Relaxed structures from a DFT study of CH3N(CH2)CH2O adsorbed on Cu(111)

They can include metastable forms and reference structures, such as a clean host or a free molecule. Learned potentials proposed many of the starting structures, and made any amorphous part.

A slab (C3Cu64H7NO), relaxed in rev-vdW-DF2 with the first 32 atoms held:
76
Lattice="10.2041 0 0 -5.102 8.837 0 0 0 22.5" pbc="T T F"
Cu 1.276 0.736 6
Cu 3.826 0.736 6
Cu 6.378 0.736 6
Cu 8.929 0.736 6
Cu 0 2.946 6
Cu 2.551 2.946 6
Cu 5.102 2.946 6
Cu 7.653 2.946 6
Cu -1.276 5.155 6
Cu 1.275 5.155 6
Cu 3.826 5.155 6
Cu 6.378 5.155 6
Cu -2.551 7.364 6
Cu 0 7.364 6
Cu 2.551 7.364 6
Cu 5.102 7.364 6
Cu 0 0 8.083
Cu 2.551 0 8.083
Cu 5.102 0 8.083
Cu 7.653 0 8.083
Cu -1.276 2.209 8.083
Cu 1.275 2.209 8.083
Cu 3.826 2.209 8.083
Cu 6.378 2.209 8.083
Cu -2.551 4.418 8.083
Cu 0 4.418 8.083
Cu 2.551 4.418 8.083
Cu 5.102 4.418 8.083
Cu -3.827 6.628 8.083
Cu -1.276 6.628 8.083
Cu 1.276 6.628 8.083
Cu 3.826 6.628 8.083
Cu -0.029 1.497 10.128
Cu -1.31 3.701 10.133
Cu 1.242 3.702 10.126
Cu -2.577 5.907 10.14
Cu 2.524 5.901 10.141
Cu 5.078 5.899 10.146
Cu -3.849 8.114 10.136
Cu 3.805 8.119 10.143
Cu 2.546 1.478 10.162
Cu 5.072 1.48 10.203
Cu 7.602 1.484 10.171
Cu 3.819 3.679 10.152
Cu 6.329 3.689 10.171
Cu -0.034 5.934 10.167
Cu -1.289 8.134 10.188
Cu 1.251 8.121 10.165
Cu 1.207 0.75 12.177
Cu 8.93 0.757 12.19
Cu -0.038 2.971 12.2
Cu 2.476 2.998 12.158
Cu 7.647 2.982 12.191
Cu -1.313 5.168 12.2
Cu 1.249 5.16 12.188
Cu 3.812 5.166 12.19
Cu 6.356 5.183 12.206
Cu 2.592 7.34 12.177
Cu -2.6 7.369 12.195
Cu 5.09 7.375 12.213
Cu 3.704 0.77 12.306
Cu 6.425 0.764 12.261
Cu 5.079 2.966 12.327
Cu -0.028 7.335 12.251
O 0.748 8.396 13.778
C 4.82 2.349 14.228
N 4.086 1.066 14.347
H 5.818 2.267 14.687
H 4.256 3.15 14.725
C -0.13 8.793 14.783
H 2.265 1.989 14.869
H -0.79 7.957 15.079
H 2.342 0.24 15.206
C 2.913 1.179 15.232
H 5.55 0.299 15.668
H 3.223 1.404 16.269

A slab (C3Cu64H7NO), relaxed in rev-vdW-DF2 with the first 32 atoms held:
76
Lattice="10.2041 0 0 -5.102 8.837 0 0 0 22.5" pbc="T T F"
Cu 1.276 0.736 6
Cu 3.826 0.736 6
Cu 6.378 0.736 6
Cu 8.929 0.736 6
Cu 0 2.946 6
Cu 2.551 2.946 6
Cu 5.102 2.946 6
Cu 7.653 2.946 6
Cu -1.276 5.155 6
Cu 1.275 5.155 6
Cu 3.826 5.155 6
Cu 6.378 5.155 6
Cu -2.551 7.364 6
Cu 0 7.364 6
Cu 2.551 7.364 6
Cu 5.102 7.364 6
Cu 0 0 8.083
Cu 2.551 0 8.083
Cu 5.102 0 8.083
Cu 7.653 0 8.083
Cu -1.276 2.209 8.083
Cu 1.275 2.209 8.083
Cu 3.826 2.209 8.083
Cu 6.378 2.209 8.083
Cu -2.551 4.418 8.083
Cu 0 4.418 8.083
Cu 2.551 4.418 8.083
Cu 5.102 4.418 8.083
Cu -3.827 6.628 8.083
Cu -1.276 6.628 8.083
Cu 1.276 6.628 8.083
Cu 3.826 6.628 8.083
Cu 5.076 1.486 10.133
Cu -1.309 3.696 10.126
Cu 1.251 3.702 10.138
Cu 3.805 3.693 10.131
Cu 6.35 3.695 10.137
Cu -0.027 5.911 10.141
Cu 2.527 5.911 10.141
Cu 1.252 8.122 10.133
Cu -0.023 1.476 10.185
Cu 2.499 1.479 10.175
Cu 7.655 1.469 10.161
Cu -2.588 5.919 10.153
Cu 5.078 5.921 10.161
Cu -3.865 8.133 10.195
Cu -1.322 8.11 10.164
Cu 3.817 8.119 10.185
Cu 3.821 0.779 12.193
Cu 6.338 0.756 12.199
Cu -0.042 3.034 12.163
Cu 2.533 3.007 12.183
Cu 5.071 2.955 12.202
Cu 7.624 2.966 12.187
Cu 6.344 5.102 12.185
Cu -1.298 5.175 12.189
Cu 1.242 5.19 12.215
Cu 3.776 5.155 12.187
Cu 5.02 7.34 12.25
Cu -2.537 7.395 12.23
Cu -0.022 7.389 12.204
Cu 2.487 7.376 12.188
Cu 1.279 0.847 12.316
Cu 8.892 0.762 12.328
O -3.837 7.177 13.758
C 9.533 0.579 14.23
N 0.807 0.604 14.35
H 9.102 1.453 14.737
H 4.023 8.495 14.673
C -3.752 8.124 14.775
H 0.885 2.642 14.882
H -2.7 8.293 15.069
C 1.273 1.679 15.245
H 2.371 1.72 15.228
H -4.332 7.777 15.657
H 0.915 1.514 16.278

A slab (C3Cu64H7NO), relaxed in rev-vdW-DF2 with the first 32 atoms held:
76
Lattice="10.2041 0 0 -5.102 8.837 0 0 0 22.5" pbc="T T F"
Cu 1.276 0.736 6
Cu 3.826 0.736 6
Cu 6.378 0.736 6
Cu 8.929 0.736 6
Cu 0 2.946 6
Cu 2.551 2.946 6
Cu 5.102 2.946 6
Cu 7.653 2.946 6
Cu -1.276 5.155 6
Cu 1.275 5.155 6
Cu 3.826 5.155 6
Cu 6.378 5.155 6
Cu -2.551 7.364 6
Cu 0 7.364 6
Cu 2.551 7.364 6
Cu 5.102 7.364 6
Cu 0 0 8.083
Cu 2.551 0 8.083
Cu 5.102 0 8.083
Cu 7.653 0 8.083
Cu -1.276 2.209 8.083
Cu 1.275 2.209 8.083
Cu 3.826 2.209 8.083
Cu 6.378 2.209 8.083
Cu -2.551 4.418 8.083
Cu 0 4.418 8.083
Cu 2.551 4.418 8.083
Cu 5.102 4.418 8.083
Cu -3.827 6.628 8.083
Cu -1.276 6.628 8.083
Cu 1.276 6.628 8.083
Cu 3.826 6.628 8.083
Cu 2.523 1.483 10.14
Cu 5.079 1.48 10.146
Cu 7.627 1.489 10.14
Cu 3.805 3.7 10.143
Cu 6.355 3.696 10.136
Cu 5.073 5.915 10.128
Cu -3.861 8.12 10.126
Cu 3.792 8.119 10.133
Cu -0.034 1.516 10.167
Cu -1.289 3.716 10.189
Cu 1.251 3.702 10.166
Cu -2.557 5.896 10.162
Cu -0.03 5.898 10.203
Cu 2.5 5.902 10.172
Cu -1.283 8.097 10.153
Cu 1.227 8.108 10.171
Cu 1.249 0.741 12.188
Cu 3.811 0.747 12.19
Cu 8.89 0.749 12.2
Cu 6.356 0.764 12.206
Cu 2.592 2.921 12.177
Cu 5.09 2.956 12.213
Cu 7.604 2.951 12.195
Cu 3.828 5.175 12.19
Cu 6.309 5.169 12.178
Cu -2.626 7.416 12.158
Cu 2.545 7.4 12.191
Cu 5.064 7.389 12.2
Cu -0.029 2.916 12.251
Cu -1.398 5.189 12.306
Cu 1.322 5.181 12.262
Cu -0.022 7.385 12.326
O 0.746 3.974 13.78
C -0.27 6.763 14.228
N -1.013 5.485 14.346
H 0.728 6.672 14.682
H -0.826 7.566 14.729
C -0.135 4.371 14.783
H -2.827 6.423 14.869
H -0.799 3.536 15.074
H 7.439 4.672 15.204
C -2.186 5.607 15.231
H 0.441 4.709 15.672
H -1.875 5.827 16.269

A slab (C3Cu64H7NO), relaxed in rev-vdW-DF2 with the first 32 atoms held:
76
Lattice="10.2041 0 0 -5.102 8.837 0 0 0 22.5" pbc="T T F"
Cu 1.276 0.736 6
Cu 3.826 0.736 6
Cu 6.378 0.736 6
Cu 8.929 0.736 6
Cu 0 2.946 6
Cu 2.551 2.946 6
Cu 5.102 2.946 6
Cu 7.653 2.946 6
Cu -1.276 5.155 6
Cu 1.275 5.155 6
Cu 3.826 5.155 6
Cu 6.378 5.155 6
Cu -2.551 7.364 6
Cu 0 7.364 6
Cu 2.551 7.364 6
Cu 5.102 7.364 6
Cu 0 0 8.083
Cu 2.551 0 8.083
Cu 5.102 0 8.083
Cu 7.653 0 8.083
Cu -1.276 2.209 8.083
Cu 1.275 2.209 8.083
Cu 3.826 2.209 8.083
Cu 6.378 2.209 8.083
Cu -2.551 4.418 8.083
Cu 0 4.418 8.083
Cu 2.551 4.418 8.083
Cu 5.102 4.418 8.083
Cu -3.827 6.628 8.083
Cu -1.276 6.628 8.083
Cu 1.276 6.628 8.083
Cu 3.826 6.628 8.083
Cu 2.518 1.48 10.128
Cu 5.078 1.484 10.146
Cu 7.632 1.487 10.135
Cu 3.802 3.696 10.14
Cu 6.355 3.696 10.143
Cu 5.076 5.914 10.13
Cu -3.861 8.12 10.139
Cu 3.795 8.117 10.131
Cu -0.037 1.518 10.165
Cu -1.292 3.71 10.185
Cu 1.239 3.706 10.18
Cu -2.561 5.899 10.161
Cu -0.016 5.89 10.194
Cu 2.503 5.893 10.171
Cu -1.297 8.097 10.155
Cu 1.232 8.105 10.168
Cu 8.889 0.742 12.197
Cu 1.24 0.755 12.188
Cu 3.8 0.758 12.188
Cu 6.355 0.759 12.203
Cu 2.572 2.921 12.164
Cu 7.601 2.938 12.186
Cu 5.083 2.954 12.213
Cu 3.838 5.168 12.184
Cu 6.323 5.165 12.188
Cu -2.648 7.415 12.183
Cu 0 7.419 12.24
Cu 2.546 7.391 12.198
Cu 5.056 7.386 12.206
Cu -0.027 2.951 12.323
Cu -1.36 5.145 12.254
Cu 1.341 5.15 12.306
O -0.84 6.393 13.76
C 0.16 3.601 14.222
N 0.907 4.876 14.346
H 0.71 2.793 14.724
H -0.84 3.694 14.672
C 0.028 5.993 14.776
H 2.714 3.933 14.882
H 0.689 6.826 15.076
C 2.072 4.75 15.241
H 2.654 5.682 15.22
H -0.562 5.654 15.655
H 1.752 4.527 16.276

A slab (C3Cu64H7NO), relaxed in rev-vdW-DF2 with the first 32 atoms held:
76
Lattice="10.2041 0 0 -5.102 8.837 0 0 0 22.5" pbc="T T F"
Cu 1.276 0.736 6
Cu 3.826 0.736 6
Cu 6.378 0.736 6
Cu 8.929 0.736 6
Cu 0 2.946 6
Cu 2.551 2.946 6
Cu 5.102 2.946 6
Cu 7.653 2.946 6
Cu -1.276 5.155 6
Cu 1.275 5.155 6
Cu 3.826 5.155 6
Cu 6.378 5.155 6
Cu -2.551 7.364 6
Cu 0 7.364 6
Cu 2.551 7.364 6
Cu 5.102 7.364 6
Cu 0 0 8.083
Cu 2.551 0 8.083
Cu 5.102 0 8.083
Cu 7.653 0 8.083
Cu -1.276 2.209 8.083
Cu 1.275 2.209 8.083
Cu 3.826 2.209 8.083
Cu 6.378 2.209 8.083
Cu -2.551 4.418 8.083
Cu 0 4.418 8.083
Cu 2.551 4.418 8.083
Cu 5.102 4.418 8.083
Cu -3.827 6.628 8.083
Cu -1.276 6.628 8.083
Cu 1.276 6.628 8.083
Cu 3.826 6.628 8.083
Cu 5.069 1.495 10.139
Cu 3.799 3.699 10.131
Cu -2.586 5.912 10.143
Cu -0.026 5.907 10.145
Cu 2.529 5.904 10.132
Cu 5.074 5.909 10.134
Cu -1.308 8.118 10.146
Cu 1.248 8.115 10.144
Cu -0.015 1.478 10.181
Cu 2.506 1.48 10.165
Cu 7.635 1.498 10.167
Cu -1.305 3.685 10.167
Cu 1.234 3.692 10.16
Cu 6.365 3.693 10.169
Cu -3.856 8.139 10.17
Cu 3.797 8.129 10.158
Cu 6.309 0.737 12.179
Cu 8.875 0.667 12.209
Cu 3.811 0.755 12.199
Cu 0.031 3.012 12.211
Cu 2.548 2.981 12.181
Cu 5.051 2.971 12.21
Cu -1.311 5.213 12.183
Cu 1.253 5.192 12.202
Cu 3.794 5.173 12.208
Cu 6.332 5.191 12.215
Cu -2.582 7.377 12.207
Cu -0.035 7.383 12.216
Cu 2.501 7.356 12.193
Cu 5.074 7.355 12.19
Cu 7.551 3.009 12.269
Cu 1.307 0.736 12.417
O -1.222 2.165 13.56
H 4.333 7.974 14.342
C 1.357 0.987 14.531
H 1.817 1.974 14.653
H 2.012 0.176 14.861
C -0.803 2.035 14.926
N 0.091 0.923 15.122
H -0.284 2.965 15.216
C 4.609 8.453 15.318
H 8.512 1.884 15.559
H 5.334 7.792 15.813
H 3.701 8.532 15.928
